Relaxed crystal structures

Nd2CoAl4Ge2 (I4/mmm), relaxed in r2SCAN:
{"group": "I4/mmm", "cell": {"a": 4.186, "c": 19.832}, "sites": [["Nd", "4e", 0, 0, 0.183], ["Co", "2a", 0, 0, 0], ["Al", "8g", 0, 0.5, 0.0638], ["Ge", "4e", 0, 0, 0.3414]]}

Mg3PtAl3Ge2 (P-62m), relaxed in PBEsol:
{"group": "P-62m", "cell": {"a": 6.758, "c": 3.971}, "sites": [["Mg", "3f", 0.4018, 0, 0], ["Pt", "1a", 0, 0, 0], ["Al", "3g", 0.756, 0, 0.5], ["Ge", "2d", "1/3", "2/3", 0.5]]}

La2PtAl6Ge4 (R-3m), relaxed in r2SCAN:
{"group": "R-3m", "cell": {"a": 4.228, "c": 53.406}, "sites": [["La", "6c", 0, 0, 0.4322], ["Pt", "3a", 0, 0, 0], ["Al", "6c", 0, 0, 0.047], ["Al", "6c", 0, 0, 0.1842], ["Al", "6c", 0, 0, 0.32], ["Ge", "6c", 0, 0, 0.136], ["Ge", "6c", 0, 0, 0.2693]]}

Ca2Al3Ge (Cm), relaxed in r2SCAN:
{"group": "Im", "cell": {"a": 8.187, "b": 4.436, "c": 7.269, "beta": 87.49}, "sites": [["Ca", "2a", 0.55, 0, 0.25], ["Ca", "2a", 0.4294, 0, 0.7443], ["Ge", "2a", 0.1467, 0, 0.0459], ["Al", "2a", 0.154, 0, 0.4172], ["Al", "2a", 0.8276, 0, 0.5701], ["Al", "2a", 0.8274, 0, 0.9444]]}
